Relaxed point defects in AgGaTeSe (I212121)

Each is one defect in a periodic cell, named by the atoms that it adds and removes. Nearby atoms may have rearranged, and its site needn't be the most stable one. Unless it was free, the lattice is the bulk crystal's, which may come from another functional.

As in place of one Se atom (Ag12AsGa12Se11Te12, charge +1), relaxed in r2SCAN+rVV10:
48
Lattice="-3.027 -9.4271 -5.7189 3.027 -9.4271 5.7189 -12.1082 0 0" pbc="T T T"
Ag -8.892 -7.795 -4.493
Ag -2.877 -7.829 -4.481
Ga -12.045 -11.027 -4.378
Ga -6.045 -11.004 -4.335
Te -13.549 -12.53 -2.852
Te -10.639 -9.352 -2.941
Te -4.591 -9.385 -2.914
Te -13.577 -6.223 -2.788
Te -7.487 -6.188 -2.791
Te -7.558 -12.505 -2.724
Ga -12.108 -14.139 -1.367
Ga -12.138 -7.872 -1.381
Ga -6.082 -7.872 -1.383
Ga -6.12 -14.197 -1.332
Ag -3.23 -4.678 -1.255
Ag -9.308 -10.982 -1.178
Ag -3.144 -11.006 -1.243
Ag -9.222 -4.668 -1.193
Se -7.589 -15.57 0.015
Se -1.496 -15.571 -0.049
Se -4.543 -12.877 -0.01
As -10.59 -12.819 -0.015
Se -7.572 -9.263 -0.032
Se -1.505 -9.261 0.001
Se -10.593 -6.584 -0.008
Se -4.54 -6.572 -0.009
Se -7.507 -2.957 -0.036
Se -1.572 -2.959 -0.007
Se -10.6 -0.304 -0.002
Se -4.537 -0.278 -0.012
Ag 0.227 -10.983 1.137
Ag -5.927 -10.993 1.224
Ag -5.864 -4.669 1.224
Ag 0.136 -4.659 1.166
Ga -2.963 -14.198 1.305
Ga -9.079 -14.137 1.343
Ga -9.04 -7.873 1.356
Ga -2.989 -7.867 1.36
Te -1.517 -12.507 2.689
Te -7.631 -12.53 2.823
Te -7.603 -6.227 2.768
Te -1.586 -6.185 2.769
Te -10.542 -9.362 2.906
Te -4.481 -9.374 2.895
Ga -9.133 -11.026 4.349
Ga -3.021 -11.002 4.302
Ag -0.18 -7.814 4.45
Ag -6.22 -7.848 4.471

As in place of one Se atom (Ag32AsGa32Se31Te32, charge -1), relaxed in r2SCAN+rVV10:
128
Lattice="-12.1082 0 11.4378 12.1082 0 11.4378 0 12.5695 11.4378" pbc="T T T"
Te -1.582 0.016 2.837
Ga -3.032 1.571 4.347
Ga 3.006 1.585 4.343
Ag 0.019 4.702 4.447
Se -4.534 0.223 5.714
Se 1.524 0.23 5.724
Se -1.505 2.901 5.709
Ga 0.001 1.558 7.077
Te -7.499 0.018 8.592
Te -1.453 0.013 8.591
Te 4.616 0.002 8.582
Te -4.62 3.142 8.576
Te 1.432 3.138 8.582
Te -1.439 6.289 8.581
Ga -6.082 4.703 10.079
Ga -0.009 4.71 10.078
Ga 6.071 4.728 10.072
Ga 0.002 11.007 10.074
Ag -9.058 1.628 10.218
Ag -3.034 1.588 10.212
Ag 3.032 1.572 10.194
Ag 9.089 1.56 10.189
Ag 3.049 7.844 10.191
Ag -3.026 7.852 10.205
Se 4.554 3.38 11.425
Se 1.511 6.047 11.439
Se -4.556 6.052 11.436
Se -1.505 9.66 11.435
Se -7.546 3.391 11.488
Se -1.509 3.378 11.456
Ag -6.061 1.554 12.726
Ag 0.007 1.554 12.711
Ag 6.068 1.577 12.697
Ag -0.019 7.845 12.719
Ga -3.043 4.717 12.797
Ga 3.036 4.703 12.789
Te 4.47 0.001 14.275
Te 1.592 3.142 14.293
Te -10.497 3.157 14.273
Te -4.48 3.152 14.308
Te 7.657 3.162 14.283
Te -7.656 6.248 14.339
Te -1.599 6.274 14.308
Te 4.462 6.269 14.303
Te -4.478 9.419 14.258
Te 1.589 9.427 14.289
Ga -3.036 1.566 15.786
Ga 3.025 1.554 15.784
Ga 3.02 7.849 15.794
Ga 9.072 7.83 15.786
Ga -9.065 7.867 15.79
Ga -3.042 7.868 15.785
Ag 0.03 4.73 15.92
Ag 6.062 4.699 15.921
Ag -6.041 10.992 15.891
Ag 0.019 11.021 15.892
Ag 6.061 10.994 15.931
Ag -6.051 4.704 15.956
Se -1.499 2.892 17.123
Se 4.539 2.892 17.148
Se -10.592 6.524 17.15
Se -1.521 9.217 17.123
Se 4.554 9.17 17.148
Se -4.536 0.233 17.164
Se 1.519 0.22 17.15
Se -7.582 2.896 17.169
Se -4.536 6.533 17.159
Se 1.521 6.527 17.172
Se 7.581 6.496 17.159
Se -7.565 9.213 17.17
Ag -9.105 4.716 18.424
Ag -3.032 4.672 18.378
Ag 3.025 4.683 18.447
Ag 9.096 4.692 18.43
Ag -3.038 10.981 18.444
Ag 3.075 10.998 18.392
Ga -6.056 1.568 18.517
Ga 0.015 1.574 18.51
Ga 6.061 1.561 18.513
Ga 6.065 7.823 18.513
Ga -6.048 7.867 18.514
Ga -0.027 7.871 18.507
Te -4.614 3.14 20.008
Te 1.416 3.136 20.022
Te -7.488 6.282 20.002
Te -1.441 6.252 19.955
Te 4.604 6.297 20.013
Te -10.671 9.416 20.026
Te -4.611 9.411 20.044
Te 7.485 9.417 20.018
Te 1.43 9.466 19.959
Ga -6.062 10.999 21.513
Ga -0.006 10.989 21.508
Ga 6.041 10.986 21.521
Ga 0.091 4.822 21.56
Ag -2.93 7.848 21.61
Ag 2.963 7.857 21.602
Se -1.519 3.405 22.807
Se -4.527 6.069 22.865
As 1.52 6.199 22.86
Se -1.475 9.645 22.907
Se 4.518 9.642 22.852
Se -7.567 9.659 22.882
Se -4.542 12.327 22.878
Se 1.515 12.33 22.867
Se 7.568 12.329 22.866
Se -10.598 12.351 22.876
Ag -0.034 1.637 24.115
Ga -2.992 4.715 24.206
Ga 2.944 4.813 24.153
Ag -6.061 7.84 24.156
Ag 0.085 7.814 24.177
Ag 5.979 7.827 24.158
Ga -9.083 11.005 24.231
Ga -3.017 10.981 24.221
Ga 3.026 10.983 24.231
Ga 9.089 10.999 24.229
Te -1.579 6.292 25.731
Te -4.467 9.429 25.736
Te -1.598 12.566 25.724
Te 1.586 9.471 25.782
Te -7.649 12.555 25.753
Ag -0.045 11.014 27.384
Se -1.528 9.176 28.595
Ga 0.005 7.85 29.948
Ag -3.034 10.98 29.862
Ag 3.014 11.002 29.886
Te -1.436 12.563 31.434

As in place of one Se atom (Ag32AsGa32Se31Te32, atomic moments summing to 0.6 μB), relaxed in r2SCAN+rVV10:
128
Lattice="-12.1082 0 11.4378 12.1082 0 11.4378 0 12.5695 11.4378" pbc="T T T"
Te -1.588 0.029 2.818
Ga -3.04 1.561 4.35
Ga 3.008 1.546 4.355
Ag -0.083 4.73 4.474
Se -4.536 0.215 5.723
Se 1.517 0.194 5.728
Se -1.513 2.883 5.72
Ga 0.021 1.559 7.079
Te -4.637 3.201 8.541
Te 1.444 3.174 8.547
Te -7.503 0.038 8.62
Te -1.457 0.044 8.604
Te 4.611 0.026 8.61
Te -1.444 6.324 8.619
Ga -6.094 4.69 10.116
Ga -0.018 4.704 10.074
Ga 6.042 4.704 10.059
Ga -0.016 10.988 10.075
Ag -9.149 1.611 10.225
Ag -3.113 1.623 10.196
Ag 2.967 1.598 10.208
Ag 8.988 1.56 10.2
Ag -3.094 7.865 10.231
Ag 2.964 7.87 10.211
Se -1.517 3.359 11.442
Se 4.554 3.354 11.436
Se 1.515 6.02 11.436
Se -1.508 9.634 11.443
Se -7.548 3.319 11.489
Se -4.559 6.028 11.46
Ag -5.951 1.536 12.722
Ag 0.065 1.591 12.69
Ag 6.139 1.612 12.715
Ag 0.07 7.862 12.693
Ga -3.023 4.702 12.804
Ga 3.046 4.697 12.792
Te -7.639 0.004 14.275
Te -1.585 0.017 14.254
Te 4.477 0.029 14.259
Te -10.519 3.162 14.34
Te -4.474 3.17 14.336
Te 1.578 3.179 14.323
Te 7.658 3.205 14.335
Te -7.628 6.266 14.301
Te -1.588 6.308 14.265
Te 4.467 6.313 14.257
Te -4.482 9.457 14.324
Te 1.576 9.459 14.322
Ga -3.045 1.547 15.781
Ga 3.005 1.557 15.78
Ga -9.074 7.825 15.791
Ga -3.051 7.844 15.783
Ga 2.999 7.838 15.782
Ga 9.09 7.85 15.767
Ag -0.069 4.742 15.932
Ag 5.981 4.746 15.933
Ag -6.121 11.02 15.937
Ag -0.072 11.024 15.92
Ag 5.996 11 15.932
Ag -6.11 4.705 15.974
Se 1.52 0.189 17.145
Se -1.504 2.856 17.132
Se 4.539 2.876 17.147
Se -1.516 9.164 17.138
Se -4.533 0.195 17.157
Se -7.577 2.859 17.17
Se -10.597 6.492 17.153
Se -4.537 6.497 17.157
Se 1.523 6.487 17.165
Se 7.578 6.498 17.155
Se -7.571 9.168 17.164
Se 4.533 9.156 17.151
Ag -9.01 4.735 18.402
Ag -2.97 4.689 18.362
Ag 3.107 4.705 18.43
Ag 9.158 4.737 18.417
Ag -2.956 11 18.406
Ag 3.099 11.001 18.42
Ga -6.036 1.544 18.514
Ga 0.017 1.538 18.502
Ga 6.063 1.557 18.521
Ga -6.037 7.842 18.513
Ga -0.01 7.825 18.508
Ga 6.057 7.846 18.527
Te -1.449 0.02 20.038
Te 1.43 3.148 19.974
Te -4.613 3.16 19.973
Te -7.499 6.316 20.039
Te -1.466 6.274 19.998
Te -4.61 9.447 19.984
Te 1.425 9.448 19.965
Te 7.498 9.441 19.996
Te -10.664 9.45 19.993
Te 4.568 6.324 20.097
Ga -0.004 4.712 21.512
Ga -6.073 10.982 21.503
Ga -0.018 10.998 21.494
Ga 6.041 10.985 21.509
Ag -3.052 7.869 21.608
Ag 2.863 7.854 21.728
Se -1.522 3.322 22.838
Se -4.526 6.025 22.848
As 1.519 6.025 22.857
Se -7.562 9.632 22.877
Se -1.494 9.629 22.874
Se 4.53 9.626 22.858
Se -10.596 12.309 22.875
Se -4.528 12.298 22.853
Se 1.513 12.313 22.869
Se 7.555 12.3 22.891
Ag 0.179 7.846 24.016
Ag 0.07 1.601 24.127
Ag -5.981 7.853 24.115
Ga -2.991 4.69 24.193
Ga 3.017 4.708 24.219
Ag 6.07 7.872 24.163
Ga -9.069 10.981 24.228
Ga -3.011 10.977 24.224
Ga 3.043 10.987 24.23
Ga 9.096 10.979 24.238
Te -1.534 6.326 25.633
Te -4.47 9.448 25.752
Te 1.599 9.445 25.765
Ag -0.06 11.003 27.344
Se -1.505 9.163 28.594
Ag -2.963 10.993 29.854
Ag 3.098 11.015 29.864
Ga 0.022 7.84 29.96

One Ag vacancy (Ag15Ga16Se16Te16), relaxed in r2SCAN+rVV10:
63
Lattice="0 12.5695 0 0 -6.2847 11.4378 12.1082 18.8542 0" pbc="T T T"
Se 1.504 6.055 0
Se 4.559 9.638 0.013
Se 7.549 12.359 0.013
Se 10.604 28.512 0
Se 1.428 12.366 0.157
Se 10.68 22.2 0.157
Ag 0 7.856 1.285
Ga 3.026 11.002 1.335
Ag 6.025 14.179 1.277
Ag 6.083 20.387 1.277
Ga 9.082 23.564 1.335
Ga 2.951 4.652 1.39
Ga 9.157 17.345 1.39
Te 1.468 2.927 2.652
Te 10.64 19.07 2.652
Te 4.426 6.253 2.848
Te 7.682 15.743 2.848
Te 1.584 9.454 2.886
Te 4.474 12.558 2.88
Te 7.634 22.009 2.88
Te 10.524 25.112 2.886
Ag 0.116 4.597 4.349
Ga 2.976 14.173 4.309
Ag 11.992 17.4 4.349
Ga 9.132 20.393 4.309
Ga 3.008 7.843 4.357
Ga 9.1 14.154 4.357
Ag 6.054 10.998 4.506
Ag 6.054 17.283 4.453
Se 1.504 0.227 5.709
Se 1.484 6.488 5.692
Se 4.531 9.175 5.73
Se 7.577 12.821 5.73
Se 4.52 15.489 5.696
Se 10.624 15.509 5.692
Se 7.588 19.077 5.696
Se 10.604 21.77 5.709
Ag 3.022 4.725 6.964
Ag 3.003 10.99 6.97
Ag 9.105 11.007 6.97
Ag 9.086 17.271 6.964
Ga 0 1.571 7.081
Ga 6.069 7.837 7.075
Ga 0 7.856 7.077
Ga 6.04 14.159 7.075
Te 1.447 3.148 8.589
Te 4.602 6.293 8.596
Te 1.43 9.422 8.604
Te 7.496 9.435 8.572
Te 4.613 12.562 8.572
Te 10.678 12.574 8.604
Te 7.506 15.704 8.596
Te 10.662 18.849 8.589
Ga 0.052 4.739 10.131
Ga 6.054 4.714 10.085
Ga 6.054 10.998 10.102
Ga 12.056 17.258 10.131
Ag 3.029 1.562 10.196
Ag 2.933 7.773 10.249
Ag 9.175 14.224 10.249
Ag 9.079 20.435 10.196
Se 4.508 9.653 11.423
Se 7.6 12.343 11.423
